Relaxed structures: amorphous H43Si41N9B7 at 1.956 g/cm³

A learned potential made each cell by melting and quenching, and DFT then relaxed it at 0 K.

A cell of the glass, at a fixed density (B10H61N13Si58), relaxed in r2SCAN+rVV10:
142
Lattice="11.8912 0 0 0 11.8912 0 0 0 11.8912" pbc="T T T"
Si 8.867 4.932 0.009
H 7.061 1.564 0.072
H 5.381 2.713 0.094
B 10.526 11.522 0.199
H 4.414 6.208 0.358
Si 2.87 8.646 0.519
Si 5.124 9.146 0.541
Si 11.803 6.862 0.583
H 4.928 0.425 0.658
H 3.672 3.609 0.744
H 0.329 8.29 0.693
Si 8.731 10.709 0.652
H 9.5 2.111 0.893
Si 2.936 6.353 0.922
H 11.322 2.786 1.02
H 1.68 3.503 1.34
Si 8.853 8.497 1.423
Si 7.354 1.337 1.478
H 0.707 10.03 1.538
N 8.158 4.7 1.586
Si 4.733 11.167 1.591
Si 6.603 5.457 1.745
N 8.988 2.078 1.785
Si 6.656 7.822 1.83
H 2.361 9.16 1.816
Si 11.739 11.218 1.752
B 11.604 3.539 1.906
N 7.708 11.602 1.858
H 2.225 1.56 1.962
H 5.32 2.164 2.029
N 1.046 3.988 1.967
H 11.7 6.403 1.98
H 3.331 11.215 2.073
H 9.515 1.393 2.342
N 6.228 2.131 2.493
N 3.076 5.779 2.547
Si 8.977 3.673 2.643
Si 1.237 0.845 2.816
N 10.625 3.974 2.883
N 5.77 4.79 3.113
Si 6.507 11.088 3.075
Si 1.825 4.832 3.249
H 0.348 1.821 3.492
Si 10.09 8.308 3.516
Si 4.461 5.79 3.627
H 4.914 7.179 3.607
H 1.77 10.11 3.749
Si 10.68 10.587 3.725
Si 6.339 3.282 3.778
Si 6.624 8.952 3.826
H 1.968 0.172 3.909
H 3.596 1.795 3.936
N 8.046 3.41 4.036
H 9.506 11.454 4.048
H 2.484 3.853 4.127
N 0.581 5.698 4.104
Si 11.284 4.49 4.429
Si 0.302 7.391 4.395
Si 2.268 8.939 4.498
H 11.682 10.774 4.803
H 0.139 3.319 4.909
H 4.028 5.391 4.968
Si 4.629 9.342 4.976
N 5.54 2.87 5.218
Si 8.393 8.302 5.224
Si 5.514 11.61 5.192
Si 4.21 1.657 5.286
H 9.526 5.747 5.397
Si 8.922 3.444 5.518
N 9.966 4.83 5.465
H 9.886 2.32 5.558
H 6.759 5.632 5.607
H 2.479 4.854 5.859
H 2.743 11.291 6.111
H 8.371 0.486 6.187
H 10.053 10.754 6.22
H 0.116 1.013 6.335
H 1.971 2.492 6.348
Si 7.031 6.825 6.456
Si 11.503 7.912 6.605
B 3.006 2.099 6.833
Si 6.085 3.284 6.795
N 7.828 3.35 6.813
Si 4.942 7.951 6.838
Si 1.621 8.979 6.752
Si 9.721 9.437 6.795
B 1.81 11.004 6.806
H 7.587 10.269 6.92
Si 7.207 11.713 6.861
H 11.797 3.509 6.986
B 2.376 5.197 6.989
B 0.498 0.144 7.058
H 5.56 4.58 7.275
H 3.563 2.947 7.467
Si 2.835 7.052 7.453
H 11.46 11.385 7.593
H 3.35 4.883 7.652
H 5.723 2.229 7.759
Si 0.752 4.394 7.812
H 5.464 10.854 7.863
Si 2.232 0.747 8.117
H 10.019 3.527 8.122
Si 8.583 3.239 8.352
Si 11.563 6.393 8.382
Si 4.894 9.612 8.436
Si 7.793 6.304 8.613
Si 2.69 10.257 8.63
H 8.166 4.802 8.855
Si 0 0.477 9.034
H 10.916 1.59 9.088
H 0.951 3.602 9.062
H 4.786 6.533 9.074
Si 9.659 9.562 9.146
Si 7.129 0.438 9.15
H 5.135 4.084 9.35
H 3.397 3.079 9.386
Si 9.719 7.285 9.45
H 5.682 0.401 9.481
Si 1.595 7.174 9.485
B 7.916 2.166 9.803
H 4.51 1.572 9.968
H 3.41 4.924 9.97
Si 5.963 6.655 9.978
B 4.166 3.996 10.051
H 6.944 2.717 10.258
Si 6.028 8.976 10.34
Si 7.85 10.415 10.339
B 3.727 2.365 10.397
Si 1.533 9.304 10.46
Si 11.377 10.587 10.484
Si 2.074 1.299 10.585
H 8.83 2.041 10.582
H 7.776 4.633 10.943
H 0.754 1.897 10.985
H 1.065 4.242 11.051
Si 1.468 5.649 11.247
H 2.224 0.044 11.37
H 10.418 0.781 11.716
B 4.397 3.338 11.704
H 9.934 3.924 11.675
Si 5.432 5.083 11.658
Si 9.671 7.045 11.712

A cell of the glass, at a fixed density (B10H61N13Si58), relaxed in r2SCAN+rVV10:
142
Lattice="11.8912 0 0 0 11.8912 0 0 0 11.8912" pbc="T T T"
H 7.019 0.875 0.068
H 9.819 6.558 0.098
H 6.597 2.682 0.244
Si 0.653 6.362 0.241
Si 10.313 1.286 0.328
Si 1.455 8.591 0.282
H 4.738 4.075 0.393
Si 6.202 4.1 0.382
B 10.652 5.781 0.46
H 8.266 7.55 0.602
B 7.96 8.781 0.562
H 4.663 1.506 0.699
H 3.21 4.511 0.732
B 9.688 9.624 0.662
Si 3.251 1.132 0.919
H 4.653 9.787 1.144
H 9.586 10.707 1.211
N 5.684 6.991 1.34
H 8.62 3.009 1.357
Si 2.038 5.015 1.479
H 3.168 11.648 1.469
H 5.261 7.876 1.631
H 7.392 9.122 1.553
H 0.932 0.133 1.904
H 2.726 2.021 2.017
Si 11.799 1.201 2.062
H 6.727 0.785 2.214
N 6.503 4.368 2.207
Si 0.925 3.231 2.426
Si 10.584 5.385 2.378
H 9.536 7.308 2.388
Si 9.893 8.763 2.409
H 4.323 3.524 2.538
Si 8.091 3.635 2.575
Si 1.981 8.627 2.569
H 11.382 3.95 2.662
Si 6.061 6.039 2.714
H 7.891 10.929 2.771
H 9.016 0.584 2.914
B 5.401 3.379 3.036
H 2.984 9.639 2.997
H 4.701 11.013 2.951
N 9.107 4.871 3.114
Si 2.439 6.42 3.237
Si 6.351 1.647 3.366
H 8.841 9.226 3.439
Si 10.29 0.49 3.621
H 10.759 10.97 3.642
N 7.232 6.846 3.744
Si 11.84 8.763 3.743
N 7.856 2.512 3.844
B 7.878 10.33 3.806
H 5.404 3.748 4.198
N 6.616 9.681 4.173
Si 8.488 5.889 4.324
Si 4.422 6.179 4.253
Si 11.35 6.543 4.266
Si 5.378 10.896 4.254
H 3.224 3.155 4.423
Si 1.752 3.256 4.591
H 1.487 0.238 4.691
N 5.962 0.573 4.659
H 8.61 10.723 4.687
N 4.882 7.729 4.909
Si 6.605 8.104 4.862
Si 1.305 5.502 5.078
N 9.799 6.598 5.1
H 2.412 8.628 5.072
H 4.412 5.164 5.323
Si 8.204 2.941 5.444
H 6.698 4.689 5.364
N 7.717 4.712 5.521
N 4.241 10.46 5.48
Si 3.78 8.825 5.556
Si 1.133 1.301 5.701
Si 10.641 1.333 5.721
H 10.05 10.266 5.791
N 9.85 2.903 5.915
Si 11.379 9.618 5.896
H 11.729 4.633 6.206
Si 5.882 1.073 6.327
H 4.645 1.899 6.463
H 7.799 5.071 6.48
N 7.188 2.218 6.586
Si 9.373 7.363 6.604
B 7.483 7.866 6.607
H 10.795 8.291 6.604
H 10 0.421 6.721
H 2.065 7.932 6.827
H 7.043 10.858 7.019
Si 10.761 3.885 7.053
Si 1.98 6.472 7.072
H 7.236 6.744 7.065
H 3.972 8.788 7.111
H 2.991 3.166 7.237
H 4.698 4.647 7.233
Si 4.445 10.594 7.227
H 7.061 8.653 7.4
Si 2.339 1.877 7.617
B 6.152 11.429 7.606
H 5.065 6.984 7.713
Si 4.125 5.855 7.883
H 8.892 10.025 7.919
Si 0.387 10.532 7.892
Si 7.35 2.736 8.241
H 7.672 4.191 8.211
Si 10.113 5.791 8.189
Si 0.235 2.502 8.301
Si 0.316 6.634 8.7
Si 2.611 10.821 8.703
H 6.365 11.785 8.74
Si 11.037 0.507 8.782
H 6.05 2.564 8.934
H 8.513 7.872 9.124
Si 9.241 9.161 9.069
B 3.014 0.831 9.183
H 4.204 0.978 9.317
Si 11.515 8.843 9.326
H 9.266 5.716 9.401
Si 9.042 1.689 9.461
H 3.325 7.918 9.718
H 6.729 8.701 9.948
H 6.605 5.275 9.979
Si 3.758 5.287 10.07
H 4.134 3.857 10.222
Si 1.469 5.416 10.251
Si 0.791 3.256 10.405
Si 3.037 9.198 10.448
Si 11.851 0.088 10.933
Si 1.991 1.286 10.853
Si 10.455 3.104 10.857
H 8.299 5.153 11.035
Si 8.372 10.118 10.97
B 7.118 5.373 11.075
H 4.396 6.162 11.076
B 6.629 9.002 11.114
Si 8.306 0.502 11.338
H 4.984 11.427 11.347
Si 11.453 9.716 11.525
Si 4.96 9.956 11.581
H 10.36 4.65 11.725
Si 6.68 7.138 11.822

A cell of the glass, at a fixed density (B10H63N13Si60), relaxed in r2SCAN+rVV10:
146
Lattice="12.0065 0 0 0 12.0065 0 0 0 12.0065" pbc="T T T"
Si 1.203 5.242 0.108
H 10.451 1.043 0.249
H 8.32 9.872 0.243
H 1.23 0.134 0.349
Si 11.953 3.385 0.336
H 9.906 8.1 0.358
H 10.767 10.649 0.364
Si 5.381 2.34 0.477
H 0.425 8.212 0.561
H 2.354 2.09 0.864
H 10.519 5.903 0.995
Si 3.229 5.187 1.12
H 2.652 9.837 1.116
B 11.587 5.503 1.34
Si 4.718 7.937 1.535
H 7.962 0.392 1.591
H 8.517 3.285 1.694
Si 0.439 7.425 1.83
Si 3.451 1.864 1.859
H 8.097 8.548 1.969
Si 6.513 6.429 2.053
Si 5.196 10.19 2.137
Si 7.006 2.678 2.229
Si 2.72 7.139 2.288
H 9.116 6.858 2.435
H 10.033 10.915 2.422
H 10.793 1.181 2.52
Si 11.085 3.557 2.5
H 11.639 5.298 2.563
B 8.119 7.516 2.591
B 7.498 0.756 2.667
H 10.531 8.944 2.848
H 6.448 0.213 2.904
H 0.995 0.388 2.887
B 9.076 3.52 2.874
Si 3.61 3.898 2.925
H 6.45 10.015 2.903
H 2.279 9.469 3.027
H 8.853 4.689 3.067
Si 5.847 4.483 3.226
Si 10.128 0.085 3.288
B 11.449 8.319 3.311
Si 2.337 0.561 3.531
Si 3.306 10.467 3.457
H 2.913 6.787 3.711
H 0.281 9.082 3.788
N 8.547 0.619 3.85
B 0.01 3.56 4.246
H 5.377 1.771 4.286
H 8.862 10.451 4.295
Si 8.577 2.287 4.51
Si 1.958 3.998 4.494
Si 7.863 7.803 4.543
H 6.125 4.596 4.694
H 4.753 6.565 4.67
H 11.94 0.099 4.788
H 11.849 2.479 4.762
H 11.366 4.399 4.848
H 7.054 11.103 4.772
B 8.236 11.351 4.83
N 10.943 11.922 4.806
H 7.183 2.43 4.972
Si 10.89 7.548 5.026
H 8.225 4.157 5.059
H 9.862 5.782 5.132
Si 5.612 7.692 5.133
H 8.032 9.045 5.347
Si 4.283 9.569 5.304
H 10.577 9.925 5.415
Si 2.522 2.009 5.483
Si 4.764 1.43 5.591
B 9.161 6.653 5.646
H 2.302 6.972 5.593
H 1.059 10.549 5.648
H 11.858 6.775 5.836
N 9.54 2.133 5.984
N 10.881 9.157 6.044
Si 8.06 5.127 6.137
Si 2.325 5.589 6.121
Si 10.141 0.521 6.212
H 3.212 9.062 6.201
N 8.709 11.548 6.334
Si 5.27 11.335 6.429
H 1.295 8.29 6.547
Si 0.563 9.552 6.604
H 9.566 6.938 6.748
H 10.197 9.136 6.804
H 2.398 11.597 7.048
N 1.872 2.158 7.149
H 1.202 5.5 7.105
H 9.046 4.457 7.23
Si 6.179 4.564 7.427
Si 5.347 7.501 7.401
Si 7.354 11.52 7.409
N 11.353 0.576 7.486
Si 9.55 2.941 7.501
Si 4.157 5.608 7.537
Si 5.365 2.425 7.564
N 11.22 3.371 7.797
Si 0.306 2.006 7.886
Si 3.513 11.364 8.007
N 0.503 10.056 8.254
Si 3.109 2.565 8.396
B 11.585 4.588 8.403
H 10.853 5.546 8.361
H 7.784 8.743 8.444
H 8.484 6.591 8.503
N 3.265 9.727 8.587
Si 7.186 7.261 8.697
H 10.02 10.704 8.67
Si 11.372 11.31 8.684
H 6.692 4.89 8.811
H 0.646 7.302 8.803
Si 6.908 1.29 8.89
H 0.6 4.668 9.03
Si 4.736 8.969 9.035
B 8.697 2.155 9.119
Si 6.944 10.024 9.138
H 9.459 1.211 9.21
H 0.668 1.955 9.311
N 1.449 7.626 9.338
Si 1.72 9.331 9.265
Si 3.424 4.629 9.485
H 8.798 4.893 9.666
Si 3.227 0.805 9.84
H 9.533 8.256 10.007
H 8.797 2.831 10.104
Si 2.191 6.419 10.342
N 11.745 11.855 10.261
Si 5.42 0.841 10.723
H 11.365 6.971 10.762
N 1.788 10.098 10.803
H 9.184 11.597 10.804
Si 6.426 7.501 10.889
Si 1.345 11.769 10.92
Si 8.795 5.296 11.084
Si 9.97 7.337 11.106
Si 4.058 7.683 11.143
H 10.894 3.287 11.303
Si 7.127 9.654 11.406
Si 4.715 4.371 11.483
Si 10.483 11.795 11.475
Si 3.206 9.756 11.756
H 9.463 4.265 11.882
Si 6.679 5.511 11.94
Si 5.257 10.906 11.96

A cell of the glass, at a fixed density (B10H61N13Si59), relaxed in r2SCAN+rVV10:
143
Lattice="11.9472 0 0 0 11.9472 0 0 0 11.9472" pbc="T T T"
H 0.569 9.151 0.055
H 3.375 3.877 0.247
N 7.359 5.128 0.532
Si 11.812 5.779 0.461
Si 3.641 7.466 0.481
Si 0.368 1.145 0.643
H 5.55 2.797 0.72
N 5.326 7.086 0.724
H 2.76 10.473 0.824
Si 0.41 3.508 0.901
H 9.292 6.37 0.877
H 1.144 6.355 0.985
Si 5.18 11.516 0.986
Si 2.684 3.323 1.445
Si 0.118 9.465 1.437
H 7.485 1.023 1.453
H 9.649 11.46 1.496
B 10.251 6.265 1.58
H 8.042 10.223 1.644
B 3.384 11.176 1.574
Si 2.439 1.004 1.694
H 2.937 7.689 1.75
Si 11.093 11.521 1.866
B 6.476 0.582 1.974
Si 6.118 7.824 2.087
Si 7.51 4.547 2.168
Si 10.408 8.092 2.303
Si 8.181 8.917 2.324
H 1.271 9.292 2.35
Si 8.828 2.701 2.48
H 5.213 8.95 2.456
H 6.758 11.498 2.593
Si 11.009 3.253 2.748
H 3.557 6.103 2.677
H 3.418 10.773 2.721
Si 3.58 4.686 3.085
Si 9.61 5.187 3.176
H 6.119 6.841 3.21
Si 5.849 1.618 3.581
Si 5.716 3.99 3.566
H 2.98 8.075 3.611
Si 1.908 1.274 3.913
Si 11.025 11.534 4.239
H 8.466 0.25 4.3
H 0.936 4.854 4.284
Si 8.004 1.665 4.39
Si 11.631 1.793 4.425
H 2.651 2.465 4.423
H 2.95 4.642 4.425
H 5.224 8.37 4.468
Si 11.026 8.241 4.581
Si 7.721 9.208 4.616
B 2.948 8.073 4.799
H 7.628 7.802 5.142
H 2.581 6.967 5.227
Si 10.244 6.171 5.265
Si 5.026 0.38 5.411
B 4.54 8.599 5.426
Si 9.702 10.018 5.386
Si 2.8 11.653 5.396
Si 0.343 5.087 5.633
B 3.088 9.628 5.646
Si 5.863 10.175 5.59
Si 5.903 4.979 5.693
Si 1.115 8.74 5.686
H 3.47 2.992 6.01
Si 0.349 10.896 6.143
Si 4.372 6.745 6.242
Si 11.335 3.071 6.292
H 9.903 3.451 6.341
Si 8.188 2.175 6.639
N 1.563 0.061 6.661
H 1.694 2.665 6.682
Si 4.652 3.378 6.809
H 1.108 7.923 6.919
H 2.986 9.609 6.857
Si 5.99 1.523 7.136
Si 7.654 4.408 7.237
Si 9.234 6.107 7.389
Si 5.642 8.755 7.419
Si 1.307 1.524 7.524
Si 10.41 10.7 7.51
Si 1.477 5.568 7.59
H 8.552 9.125 7.611
N 11.499 2.009 7.771
Si 9.914 1.048 7.893
B 3.25 6.473 7.857
H 4.177 3.811 8.14
H 11.425 7.84 8.054
H 1.538 4.213 8.208
Si 7.874 7.92 8.179
H 6.865 4.353 8.506
H 3.866 5.669 8.518
Si 11.398 6.385 8.461
H 2.041 10.796 8.451
Si 3.81 8.127 8.804
N 2.345 1.402 8.864
H 10.538 3.798 9.025
H 2.484 0.412 9.057
H 4.688 11.584 9.244
Si 5.547 0.866 9.274
B 10.897 2.655 9.271
H 0.756 9.117 9.291
H 6.42 9.876 9.29
N 9.693 1.644 9.472
Si 11.112 9.641 9.547
Si 2.239 9.744 9.457
H 2.746 3.77 9.913
N 7.072 0.376 9.967
H 4.592 7.826 10.036
Si 3.035 2.344 10.125
H 11.788 2.61 10.081
H 4.649 4.864 10.119
H 8.352 5.189 10.095
N 4.752 2.034 10.27
H 0.876 5.19 10.317
H 1.348 7.16 10.304
B 0.489 6.323 10.376
N 10.44 8.288 10.372
Si 8.702 8.363 10.411
Si 6.914 10.695 10.429
Si 8.347 1.428 10.52
H 6.622 6.752 10.463
B 10.862 6.866 10.513
H 11.438 10.763 10.459
H 9.947 6.118 10.654
N 8.452 10.038 10.754
H 2.19 10.337 10.812
N 7.448 2.866 10.86
N 5.259 4.692 10.912
H 0.303 0.608 11.201
Si 5.751 3.07 11.232
H 2.395 1.835 11.345
Si 8.319 4.293 11.267
H 5.026 9.776 11.438
H 8.28 7.51 11.533
Si 6.114 5.987 11.618
H 3.08 6.352 11.64
H 8.942 10.382 11.58
N 5.694 10.521 11.633
H 9.682 3.932 11.714
H 3.465 8.729 11.685
H 8.897 0.851 11.767

A cell of the glass, at a fixed density (B10H63N13Si60), relaxed in r2SCAN+rVV10:
146
Lattice="12.0065 0 0 0 12.0065 0 0 0 12.0065" pbc="T T T"
H 0.045 5.066 0.06
Si 7.298 7.079 0.126
Si 9.237 10.794 0.052
Si 9.288 8.454 0.281
Si 0.965 10.711 0.65
Si 7.412 0.03 0.722
H 9.482 5.382 0.675
H 0.793 3.17 0.893
H 4.556 4.001 0.885
Si 4.997 9.173 0.976
H 3.781 10.042 1.006
N 4.476 0.769 1.192
Si 2.833 1.1 1.233
Si 10.168 2.796 1.26
Si 1.326 8.468 1.257
H 10.788 4.118 1.431
H 2.089 11.669 1.422
H 7.989 1.132 1.522
H 8.751 2.894 1.644
Si 10.917 11.338 1.619
H 7.584 3.994 1.673
B 4.466 4.74 1.836
H 3.408 5.312 1.914
Si 6.135 5.912 1.905
H 4.657 8.032 1.898
Si 11.068 7.954 1.934
H 4.901 0.375 2.028
Si 6.624 10.399 2.108
H 7.903 9.656 2.244
H 11.894 5.415 2.328
H 2.302 1.836 2.392
N 7.216 4.477 2.505
H 6.476 2.031 2.594
Si 10.934 1.288 2.814
B 11.303 6.268 2.948
H 8.062 4.8 2.981
H 4.011 2.981 3.093
N 4.639 3.784 3.187
H 0.326 1.45 3.271
H 7.347 8.33 3.286
Si 11.024 9.831 3.379
H 1.691 11.55 3.443
Si 6.311 3.191 3.462
H 10.297 5.847 3.499
Si 2.259 8.385 3.474
H 8.091 0.7 3.655
H 2.064 4.23 3.668
Si 6.461 7.255 3.764
H 4.266 4.311 3.978
H 3.592 0.262 4.13
H 11.316 3.216 4.108
H 9.003 3.878 4.13
H 8.657 9.546 4.155
Si 1.236 10.346 4.187
Si 5.709 10.684 4.235
H 5.299 1.288 4.307
H 8.39 6.786 4.3
Si 0.663 6.882 4.336
Si 4.521 8.532 4.279
Si 9.232 1.273 4.448
B 4.667 0.324 4.684
Si 1.309 4.738 4.855
B 9.679 9.802 4.89
N 6.938 3.098 5.037
B 8.48 3.137 4.953
H 4.771 5.639 5.11
H 6.874 5.638 5.129
B 11.736 3.556 5.174
B 7.768 6.448 5.296
H 0.181 7.625 5.54
Si 7.643 10.015 5.479
H 9.942 8.853 5.581
H 10.801 4.213 5.722
H 10.555 6.198 5.833
Si 9.234 5.139 5.945
H 3.941 3.61 6.007
H 2.297 4.744 5.958
Si 9.449 11.558 6.029
H 8.992 3.324 6.067
Si 4.538 4.916 6.397
Si 5.191 8.837 6.408
Si 1.529 10.894 6.465
Si 4.419 0.579 6.645
Si 0.179 2.207 6.592
Si 7.337 7.961 6.63
Si 6.543 2.906 6.739
H 2.807 8.033 6.876
Si 11.616 11.967 7.023
B 10.402 6.33 7.112
N 5.979 4.467 7.234
H 3.77 5.841 7.249
H 9.914 7.419 7.163
Si 2.26 1.259 7.277
H 7.824 2.611 7.403
H 0.659 4.617 7.404
N 5.472 1.711 7.455
H 11.391 8.88 7.472
Si 2.615 9.25 7.732
H 11.787 2.748 7.929
B 9.315 5.107 7.917
H 8.125 5.304 7.915
H 1.279 6.815 7.913
Si 4.634 10.476 7.907
Si 0.133 5.872 7.95
H 9.647 3.955 8.062
H 2.541 4.305 8.074
H 7.084 11.972 8.127
Si 8.426 11.335 8.195
Si 8.036 9.041 8.614
Si 5.82 4.748 8.95
Si 11.444 9.151 8.935
N 2.544 1.837 8.955
H 5.608 6.188 9.085
Si 5.394 2.019 9.197
Si 2.907 3.571 9.286
Si 11.603 11.445 9.262
N 4.636 3.576 9.48
H 6.816 2.131 9.608
H 0.049 2.294 9.624
H 7.078 4.363 9.606
N 11.671 5.602 9.618
Si 9.94 5.842 9.644
Si 6.052 9.69 9.627
H 3.667 6.473 9.671
Si 1.589 8.816 9.736
Si 9.673 8.113 9.981
Si 9.598 0.038 10.147
H 9.428 3.145 10.163
Si 2.992 0.829 10.286
N 4.732 0.868 10.334
Si 1.568 11.017 10.429
H 6.485 10.831 10.488
N 11.859 2.276 10.625
N 1.901 4.105 10.586
B 3.959 6.652 10.841
Si 0.828 5.477 10.873
Si 10.179 2.164 10.986
Si 5.41 7.991 11.06
H 4.285 5.634 11.393
Si 2.167 7.308 11.387
Si 1.189 2.847 11.517
Si 8.602 5.28 11.479
H 7.859 3.997 11.645
N 2.418 1.654 11.718
Si 5.561 1.124 11.865
H 5.914 2.568 11.905

A cell of the glass, at a fixed density (B10H61N13Si58), relaxed in r2SCAN+rVV10:
142
Lattice="11.8912 0 0 0 11.8912 0 0 0 11.8912" pbc="T T T"
Si 3.456 6.809 0.014
H 10.351 1.686 0.122
Si 5.401 2.959 0.279
N 11.332 4.09 0.371
H 4.788 10.113 0.435
Si 4.944 5.222 0.618
Si 7.159 8.5 0.623
Si 5.383 11.471 0.597
Si 7.644 3.315 0.797
B 9.153 8.896 0.768
H 4.17 0.358 1.005
Si 10.395 7.345 1.214
Si 2.647 8.514 1.314
Si 2.176 2.233 1.462
H 10.941 11.147 1.602
Si 0.576 3.875 1.699
H 9.24 9.669 1.7
Si 7.032 5.321 2.071
Si 0.61 7.783 2.079
H 1.039 11.074 2.062
Si 4.384 2.444 2.309
H 9.464 1.281 2.444
B 11.796 11.211 2.439
Si 8.665 2.52 2.662
Si 6.384 11.1 2.676
Si 6.162 8.765 2.781
H 7.809 11.534 2.76
H 11.03 1.258 2.861
Si 1.335 5.737 2.934
Si 4.965 4.601 2.983
H 11.433 10.23 3.216
Si 3.885 8.308 3.292
N 11.626 0.594 3.375
Si 9.673 6.665 3.369
Si 1.424 1.342 3.468
H 7.523 2.106 3.513
Si 4.968 0.672 3.793
Si 7.394 7.039 3.754
Si 9.623 4.345 3.864
Si 0.409 9.04 3.939
H 9.263 10.784 3.906
Si 0.02 4.12 3.976
Si 3.445 6.051 3.967
H 6.172 4.233 4.48
Si 2.906 11.844 4.531
Si 2.517 9.62 4.693
H 2.398 2.858 4.797
B 1.185 2.802 4.933
N 9.595 10.886 4.872
Si 10.849 0.282 4.951
H 7.181 0.137 5.138
Si 10.696 7.947 5.157
H 8.28 9.145 5.161
H 6.833 2.434 5.31
N 6.954 6.432 5.314
H 0.846 1.724 5.4
N 8.701 4.129 5.374
N 9.655 1.401 5.501
H 4.477 2.985 5.587
Si 7.124 4.756 5.61
B 9.388 9.44 5.59
Si 5.496 1.896 5.673
Si 8.492 0.113 5.789
H 0.154 5.726 5.793
H 5.174 7.816 5.826
H 2.88 0.436 5.949
H 0.052 11.802 5.853
Si 9.419 2.921 6.35
Si 3.289 5.81 6.333
B 6.084 7.188 6.349
H 5.165 10.391 6.329
B 11.808 6.779 6.356
H 7.484 8.812 6.465
H 10.756 3.376 6.777
H 2.26 4.519 6.837
H 9.377 9.63 6.779
Si 1.596 3.051 6.905
Si 1.742 7.373 7.039
Si 2.709 9.568 6.988
N 6.4 4.29 7.1
N 6.973 8.237 7.148
H 2.814 2.259 7.21
H 8.407 11.595 7.199
N 5.782 1.479 7.336
H 11.157 6.584 7.342
B 4.547 10.406 7.386
Si 5.301 5.625 7.501
H 8.403 6.173 7.479
H 11.477 10.315 7.496
H 6.325 8.884 7.618
N 8.483 2.535 7.75
Si 6.763 2.81 7.959
H 10.42 0.845 8.061
H 5.077 9.652 8.174
Si 0.905 10.531 8.152
Si 4.953 0.257 8.305
Si 8.122 7.39 8.276
H 1.066 0.113 8.377
H 0.148 4.867 8.418
H 10.663 8.363 8.431
H 10.283 5.331 8.587
Si 9.619 1.792 8.873
Si 0.35 3.483 8.894
H 4.995 5.57 8.957
H 7.176 11.691 9.006
B 9.756 8.046 9.146
H 3.996 0.935 9.213
H 7.108 7.036 9.32
Si 1.963 7.28 9.312
H 6.427 2.857 9.384
H 7.323 4.697 9.395
H 3.338 3.57 9.476
N 6.293 11.61 9.523
N 10.773 2.838 9.646
H 5.343 8.132 9.585
H 6.154 10.597 9.574
Si 10.084 6.195 9.768
H 8.841 1.085 9.904
Si 3.965 8.2 10.127
Si 0.957 9.25 10.119
H 10.046 10.81 10.051
H 7.878 9.903 10.211
Si 9.297 9.539 10.271
Si 2.128 3.432 10.354
Si 8.224 5.069 10.498
H 4.871 2.42 10.907
Si 1.704 5.655 10.944
H 11.608 9.143 10.934
B 6.633 0.196 11.02
H 2.931 1.113 11.015
H 6.828 1.38 11.035
H 0.92 1.209 11.232
Si 2.825 9.881 11.309
B 1.994 1.734 11.428
Si 10.353 3.01 11.353
N 8.715 3.623 11.375
H 3.014 11.337 11.367
H 7.671 11.563 11.37
H 6.457 9.336 11.519
Si 11.379 5.755 11.646
Si 6.868 6.326 11.886
H 9.711 9.738 11.864
